Relaxed structures: amorphous Si oxynitride with 22% N

A learned potential made each cell by melting and quenching, and DFT then relaxed it at 0 K.

A cell of the glass, with its volume free (N14O49Si35), relaxed in r2SCAN+rVV10:
98
Lattice="11.2703 0 0 0 11.2703 0 0 0 11.2703" pbc="T T T"
O 7.958 2.364 0.142
O 6.663 7.176 0.219
O 10.697 5.439 0.321
O 11.197 9.668 0.384
O 9.319 0.057 0.615
Si 2.488 6.534 0.828
O 8.693 8.754 0.981
O 4.038 6.972 1.103
Si 8.427 1.24 1.232
Si 9.821 9.896 1.213
N 8.42 5.966 1.306
N 4.492 0.909 1.412
Si 7.712 7.548 1.429
Si 10.011 5.638 1.758
O 7.122 0.489 1.855
Si 5.848 1.259 2.44
O 9.185 1.906 2.486
N 2.266 6.298 2.542
Si 3.99 6.457 2.725
O 10.851 6.741 2.655
Si 3.752 0.264 2.795
O 6.36 2.758 2.779
O 9.991 4.389 2.785
N 4.803 5.018 2.839
O 9.954 9.923 2.839
O 7.166 7.663 2.896
O 3.584 9.943 3.029
O 2.431 1.084 3.073
Si 5.951 4.149 3.436
Si 0.946 6.447 3.554
O 0.054 1.048 3.718
O 5.053 0.69 3.751
Si 9.825 1.584 3.929
N 4.564 7.53 3.937
Si 6.277 7.774 4.215
Si 4.399 9.226 4.255
Si 1.496 1.251 4.364
Si 10.265 4.443 4.39
O 6.026 9.394 4.381
Si 9.654 10.086 4.429
O 1.246 7.75 4.478
N 0.614 5.067 4.573
O 9.093 0.333 4.667
O 6.854 4.386 4.726
O 9.931 2.912 4.85
O 1.708 2.684 5.008
O 8.618 9.068 5.123
O 9.227 5.373 5.217
O 11.003 9.734 5.242
O 1.866 0.182 5.488
N 7.108 7.008 5.521
Si 1.534 4.122 5.68
Si 7.679 5.416 5.697
O 3.881 9.806 5.665
Si 0.613 8.484 5.758
O 3.046 4.463 6.242
Si 7.959 8.279 6.368
Si 2.607 10.405 6.437
O 11.204 7.354 6.673
O 1.698 9.123 6.752
O 0.497 4.011 6.961
O 6.704 9.109 7.001
O 7.546 4.894 7.234
O 4.406 2.405 7.566
Si 3.77 3.934 7.644
N 8.964 7.853 7.735
O 2.913 11.101 7.845
O 5.985 0.116 7.859
O 5.052 4.847 8.05
Si 10.654 7.408 8.2
Si 6.108 9.827 8.321
Si 5.275 1.406 8.534
Si 0.811 4.417 8.482
Si 6.542 5.27 8.472
O 6.565 6.879 8.673
N 2.53 4.077 8.763
O 4.624 9.466 8.933
N 0.122 5.965 8.955
Si 7.849 7.838 9.046
O 6.559 2.264 9.078
O 11.222 8.607 9.199
Si 3.451 10.57 9.288
O 7.23 9.309 9.427
N 4.295 0.737 9.835
O 0.491 3.483 9.829
N 7.11 4.673 10.05
O 8.724 6.912 10.069
O 2.193 9.943 10.145
Si 2.074 3.682 10.39
Si 6.794 3.036 10.483
Si 0.887 8.976 10.524
Si 0.599 6.019 10.638
Si 7.718 5.969 10.998
Si 4.176 1.712 11.238
O 2.728 2.457 11.198
O 5.338 2.876 11.205
N 2.011 5.149 11.199
N 1.36 7.487 11.176

A cell of the glass, with its volume free (N14O51Si36), relaxed in r2SCAN+rVV10:
101
Lattice="11.0781 0 0 0 11.0781 0 0 0 11.0781" pbc="T T T"
O 10.172 3.892 0.017
O 9.771 7.718 0.01
Si 0.559 4.828 0.176
O 3.144 6.679 0.169
Si 5.346 0.443 0.826
N 6.872 1.259 0.819
O 1.663 3.76 0.766
Si 8.992 2.85 0.917
Si 2.647 8.056 0.87
O 3.902 1.177 1.021
N 9.546 1.257 1.251
N 4.325 4.565 1.278
O 1.314 0.832 1.41
Si 9.878 6.925 1.38
N 0.131 5.873 1.493
O 8.59 5.957 1.496
O 3.851 8.933 1.464
Si 8.035 0.513 1.786
Si 2.778 3.98 1.907
O 8.313 9.992 1.913
Si 2.749 1.071 2.144
Si 10.95 0.849 2.152
O 1.792 7.746 2.235
O 5.505 10.567 2.17
N 8.587 3.413 2.533
O 9.901 7.98 2.591
Si 5.124 5.174 2.683
Si 8.267 5.064 2.807
Si 1.168 6.345 2.774
Si 4.222 9.778 2.799
N 2.85 2.591 2.925
O 2.278 5.183 2.885
O 6.692 5.218 2.857
O 10.695 10.486 2.851
O 4.7 6.706 2.984
Si 9.44 9.47 2.974
O 3.08 10.897 3.132
O 7.643 0.984 3.313
O 0.085 1.971 3.305
Si 8.059 2.412 3.923
O 4.637 4.253 3.916
O 9.09 5.519 4.14
O 0.46 6.477 4.236
O 4.469 8.911 4.154
Si 3.591 3.08 4.359
Si 4.809 7.351 4.464
O 8.873 9.451 4.471
Si 10.781 2.369 4.813
O 6.925 3.171 4.821
O 9.22 2.049 5.005
Si 10.479 5.519 5.031
O 4.572 2.029 5.117
O 6.271 7.177 5.136
N 0.006 3.974 5.294
N 2.707 3.901 5.547
O 3.877 6.479 5.466
O 0.84 1.798 5.869
Si 5.78 2.783 5.93
Si 8.858 9.492 6.075
Si 1.29 3.338 6.297
Si 3.589 5.141 6.331
O 10.206 6.012 6.582
Si 6.995 7.009 6.567
O 8.107 8.165 6.62
O 10.397 9.583 6.603
O 8.039 10.771 6.605
O 7.715 5.553 6.76
O 6.423 1.738 6.93
N 4.983 4.072 6.979
O 2.676 5.723 7.531
Si 6.973 0.37 7.591
Si 9.111 5.311 7.574
O 5.96 7.1 7.823
O 5.702 10.439 7.805
O 1.462 3.523 7.894
O 9.342 3.736 8.089
O 1.393 8.44 8.144
Si 10.985 9.161 8.052
Si 4.851 3.771 8.646
O 9.79 8.271 8.647
Si 2.032 4.831 8.762
O 3.193 10.359 8.944
O 7.677 0.863 8.969
O 0.419 10.368 9.078
N 8.935 5.771 9.25
Si 4.814 10.233 9.175
Si 1.848 9.546 9.31
O 5.779 2.785 9.428
Si 5.98 7.467 9.415
N 3.621 4.472 9.558
Si 9.069 4.09 9.697
Si 8.984 7.415 9.724
O 4.94 8.663 9.663
N 0.901 5.41 9.779
O 7.458 7.95 9.845
N 5.464 0.245 10.247
Si 6.852 1.656 10.161
O 5.552 6.154 10.313
N 8.06 3.017 10.546
O 1.894 8.923 10.814
Si 4.168 5.476 10.884

A cell of the glass, with its volume free (N14O49Si35), relaxed in r2SCAN+rVV10:
98
Lattice="10.8328 0 0 0 10.8328 0 0 0 10.8328" pbc="T T T"
N 6.289 8.491 0.212
O 1.567 2.788 0.318
Si 2.027 4.326 0.358
O 10.086 1.555 0.527
Si 6.406 10.12 0.558
N 8.139 10.497 0.584
O 3.617 4.429 0.742
Si 2.985 8.079 0.66
O 1.339 8.16 0.68
O 9.105 4.196 1.305
O 6.464 4.406 1.41
O 1.024 5.1 1.408
Si 8.944 0.883 1.481
Si 4.899 4.145 1.717
N 7.687 2.004 1.999
O 5.844 10.762 1.964
Si 7.788 3.719 2.14
Si 10.44 4.69 2.086
O 3.438 7.567 2.125
N 4.84 2.484 2.167
O 2.14 1.159 2.438
Si 6.187 1.371 2.597
O 9.713 0.236 2.804
O 9.891 5.943 2.885
Si 3.453 1.978 2.952
O 0.017 3.374 2.957
O 4.56 5.268 2.966
O 9.96 8.399 3.293
Si 4.246 6.92 3.369
O 2.772 3.488 3.62
O 5.499 7.89 3.644
O 7.824 4.19 3.733
O 7.757 9.708 3.764
Si 9.392 9.841 3.827
Si 9.407 7.031 3.943
Si 2.005 0.508 4.044
Si 1.111 3.196 4.103
O 6.155 1.27 4.192
O 3.574 1.084 4.299
O 7.848 7.244 4.352
Si 6.821 8.531 4.388
N 1.696 9.824 4.446
Si 3.861 4.546 4.626
O 1.057 1.729 4.709
O 5.223 3.655 4.736
N 3.445 6.27 4.8
O 1.082 4.512 5.021
O 10.045 6.413 5.321
Si 7.999 3.991 5.372
O 10 9.838 5.356
Si 5.804 2.212 5.482
O 9.59 3.787 5.647
O 6.295 9.251 5.759
Si 0.766 9.508 5.758
O 7.301 2.682 5.925
Si 10.623 4.99 5.854
O 3.365 4.023 6.214
Si 2.826 7.234 6.172
O 3.749 8.565 6.222
N 1.194 7.832 6.282
O 7.634 5.236 6.382
O 5.763 7.01 6.592
N 4.927 1.665 6.739
Si 5.264 8.554 6.808
O 2.142 1.694 7.207
Si 3.586 2.395 7.204
O 0.927 10.237 7.235
N 0.288 5.366 7.415
Si 6.622 5.944 7.434
Si 0.206 7.099 7.428
Si 3.907 4.775 7.641
N 3.071 6.274 7.669
O 5.491 4.848 7.833
O 9.57 7.496 7.888
Si 1.831 0.388 8.122
O 3.508 3.454 8.501
N 5.258 8.866 8.479
O 3.273 10.627 8.558
Si 0.081 4.6 8.939
N 7.22 6.718 8.853
O 1.025 7.557 9.008
O 7.9 9.279 9.034
O 10.676 3.031 9.179
Si 2.338 6.456 9.198
Si 8.879 6.766 9.245
Si 6.588 8.279 9.427
O 1.126 0.835 9.493
O 9.558 5.311 9.479
Si 4.405 9.987 9.516
N 1.561 5.057 9.723
O 10.48 9.795 10.113
O 5.509 0.124 10.23
Si 0.408 1.99 10.322
Si 8.866 9.408 10.332
O 3.32 6.93 10.368
Si 0.185 8.287 10.412
N 9.413 7.699 10.589
O 3.528 9.422 10.817

A cell of the glass, with its volume free (N14O49Si35), relaxed in r2SCAN+rVV10:
98
Lattice="10.8355 0 0 0 10.8355 0 0 0 10.8355" pbc="T T T"
O 1.323 9.76 0.177
Si 3.731 2.004 0.66
O 8.576 6.999 0.897
Si 8.33 2.18 1.045
O 0.221 6.274 1.131
O 3.22 8.3 1.203
Si 8.793 8.622 1.167
O 7.466 3.575 1.279
O 7.408 9.367 1.399
O 4.883 2.796 1.505
O 5.606 5.406 1.514
O 7.242 1.087 1.588
O 5.046 10.331 1.635
O 2.67 1.368 1.767
N 9.743 2.136 1.872
Si 6.017 3.878 1.971
Si 9.749 6.64 2.025
Si 6.583 10.572 2.097
Si 4.052 9.195 2.249
N 9.633 8.252 2.662
Si 0.149 2.008 2.825
O 9.615 5.405 3.022
O 5.021 8.217 3.075
Si 2.421 0.628 3.215
O 3.064 9.997 3.262
N 0.709 0.543 3.492
N 0.945 3.365 3.546
N 6.302 3.743 3.636
N 6.565 10.365 3.816
Si 10.472 4.443 4.021
Si 6.026 8.803 4.203
Si 9.002 8.451 4.255
O 2.949 1.649 4.37
O 9.206 3.588 4.595
N 7.41 7.818 4.554
Si 2.359 3.14 4.723
Si 7.609 3.242 4.699
N 9.205 10.159 4.706
O 7.729 1.656 4.87
O 3.775 3.987 4.87
Si 5.39 4.429 4.944
Si 7.688 0.081 5.019
Si 10.809 10.758 4.957
O 0.431 5.399 5.052
O 5.315 6.029 5.06
O 9.96 7.615 5.204
O 0.882 9.557 5.564
O 5.355 8.472 5.664
Si 6.306 7.115 5.768
N 6.807 4.032 5.997
O 0.116 1.043 6.138
O 1.532 3.213 6.121
Si 10.483 6.387 6.076
O 7.157 10.483 6.502
O 9.226 5.518 6.559
Si 7.753 5.028 7.036
Si 1.139 8.808 6.957
Si 0.834 2.133 7.115
O 6.905 6.438 7.109
O 2.745 8.685 7.054
N 0.682 7.138 7.174
O 4.194 10.681 7.805
O 2.132 1.726 8.038
Si 3.89 9.124 8.048
O 10.448 2.571 8.115
O 5.172 8.141 8.131
Si 7.589 10.285 8.062
O 8.818 0.463 8.23
O 8.149 4.209 8.342
O 3.136 4.276 8.272
O 4.837 2.115 8.44
O 7.797 8.675 8.462
N 0.36 9.233 8.512
Si 3.311 2.685 8.665
Si 0.466 7.517 8.811
Si 4.958 0.579 9.059
Si 9.544 1.623 9.116
Si 6.316 8.557 9.219
N 6.326 10.386 9.253
O 10.152 6.628 9.45
O 3.501 9.176 9.628
Si 8.047 4.066 9.948
Si 2.861 4.679 9.868
O 1.716 7.402 9.886
O 10.65 0.786 9.975
Si 0.052 10.035 10.029
O 1.266 4.909 10.065
O 6.628 4.901 10.077
N 8.389 2.352 10.151
O 4.015 5.744 10.325
N 3.078 3.054 10.359
O 6.08 7.475 10.435
O 4.245 0.8 10.513
Si 10.704 5.551 10.547
O 9.417 4.613 10.674
Si 2.433 8.631 10.672
Si 5.591 5.926 10.79
O 9.619 9.339 10.808

A cell of the glass, with its volume free (N14O49Si35), relaxed in r2SCAN+rVV10:
98
Lattice="10.7706 0 0 0 10.7706 0 0 0 10.7706" pbc="T T T"
N 1.198 7.702 0.161
Si 4.008 4.325 0.264
Si 6.983 4.534 0.464
O 3.21 5.931 0.569
Si 2.755 10.728 0.562
N 9.836 8.693 0.669
N 8.075 3.225 0.834
Si 8.222 9.171 0.825
O 5.443 4.173 0.95
Si 5.461 0.697 1.157
N 3.83 1.162 1.173
O 7.436 5.8 1.237
N 2.81 3.704 1.295
Si 0.621 8.723 1.513
O 7.401 8.108 1.684
O 5.299 9.932 1.669
O 8.026 10.513 1.721
N 1.823 10.003 1.827
Si 2.436 5.205 2.003
O 6.347 1.615 2.144
Si 3.241 2.342 2.231
O 0.884 5.452 2.207
Si 7.656 2.555 2.402
O 10.409 10.554 2.413
Si 7.585 6.756 2.654
O 9.182 6.158 2.817
O 0.482 7.905 2.921
Si 8.933 0.119 2.982
Si 1.036 0.343 3.025
O 8.932 1.741 2.992
N 1.887 1.829 3.108
O 4.37 2.886 3.24
O 3.38 5.668 3.196
O 6.037 6.22 3.216
Si 10.705 6.393 3.204
O 4.177 8.102 3.229
Si 4.883 9.538 3.18
Si 4.587 6.629 3.762
N 7.174 3.3 3.918
O 3.898 10.649 3.874
O 6.209 9.64 4.049
O 7.83 7.58 4.173
Si 5.527 3.025 4.353
N 8.734 10.157 4.492
N 0.396 0.759 4.689
O 0.389 5.97 4.717
Si 1.584 1.996 4.827
O 9.616 3.947 4.833
Si 7.485 8.996 4.795
O 5.527 1.614 5.161
Si 4.229 0.657 5.272
Si 8.327 3.099 5.259
O 4.927 4.131 5.327
O 1.248 3.471 5.393
O 4.372 6.605 5.397
Si 9.746 0.259 5.599
Si 0.105 4.627 5.58
O 2.905 1.506 5.663
N 8.677 1.579 6.154
Si 4.42 5.271 6.316
O 6.967 8.911 6.358
O 4.646 10.352 6.369
O 10.415 9.908 6.591
O 7.775 3.719 6.684
O 3.007 4.812 7.032
O 10.661 5.014 7.145
Si 5.86 9.724 7.216
Si 7.656 2.259 7.514
O 5.499 5.355 7.513
O 2.233 9.604 7.918
Si 0.629 10.035 7.877
O 6.744 0.114 7.965
O 6.047 2.667 7.983
O 0.419 0.834 8.214
O 4.978 8.945 8.324
Si 2.574 4.279 8.513
O 1.734 2.901 8.635
Si 5.665 4.14 8.574
Si 10.569 5.28 8.759
Si 3.444 8.972 8.861
O 10.673 9.112 8.944
N 8.252 1.77 9.107
O 3.184 7.379 9.079
N 1.466 5.364 9.302
O 9.927 6.688 9.265
Si 0.929 1.743 9.442
N 4.078 4.111 9.378
O 9.562 4.164 9.367
Si 7.269 0.381 9.491
O 6.806 4.628 9.623
Si 2.219 6.659 10.143
Si 10.495 7.987 10.054
O 7.792 9.725 10.099
Si 9.078 2.838 10.201
O 1.84 0.818 10.34
O 3.467 9.668 10.329
O 6.035 0.814 10.435
O 10.531 2.166 10.504
